Relaxed point defects in Ag2HgSnTe3S (Cm)

Each is one defect in a periodic cell, named by the atoms that it adds and removes. Nearby atoms may have rearranged, and its site needn't be the most stable one. Unless it was free, the lattice is the bulk crystal's, which may come from another functional.

Na in place of one S atom (Ag12Hg6NaS5Sn6Te18, charge -1), loosely relaxed in r2SCAN+rVV10:
48
Lattice="4.3167 8.9444 -6.2867 4.4191 8.9444 6.2574 8.7357 -8.9444 -0.0293" pbc="T T T"
S 8.639 4.474 -4.667
Na 5.783 10.548 -4.735
Hg 5.754 7.696 -4.505
Sn 11.401 -0.06 -3.657
Sn 6.675 4.386 -3.187
Hg 2.243 4.558 -3.168
Hg 10.876 4.307 -3.142
Te 6.451 11.153 -1.791
Te 10.767 -2.077 -1.708
Te 10.813 1.967 -1.691
Te 2.407 2.105 -1.652
Te 6.451 6.657 -1.666
Te 10.933 6.716 -1.661
Te 10.897 11.117 -1.659
Te 6.428 -2.312 -1.598
Te 15.162 6.797 -1.631
Te 6.481 2.186 -1.528
Ag 8.754 -6.021 -0.803
Ag 8.752 15.378 -0.324
Ag 12.993 2.646 -0.183
Ag 4.203 6.469 -0.057
Ag 8.663 7.079 -0.123
Ag 8.585 10.799 -0.134
Ag 8.598 -1.94 0.028
Ag 8.692 1.956 0.083
Ag 12.955 11.426 0.132
Ag 4.242 -2.447 0.157
Ag 12.99 6.476 0.156
Ag 4.417 2.351 0.356
Te 8.93 4.54 1.09
Te 4.525 9.031 1.107
Te 13.22 8.96 1.306
Te 8.865 13.205 1.329
Te 8.851 -4.392 1.39
S 4.327 4.54 1.527
S 8.75 8.938 1.516
Te 4.405 -0.09 1.578
S 8.829 -0.006 1.555
S 13.133 4.433 1.551
Hg 6.705 4.298 2.807
Sn 6.701 8.873 2.832
Sn 6.799 -0.032 2.931
Hg 11.177 0.039 2.905
Sn 11.068 4.517 2.863
Hg 11.038 8.903 3.007
Sn 2.421 4.545 3.085
Te 6.688 6.63 4.45
Te 10.747 2.314 4.543
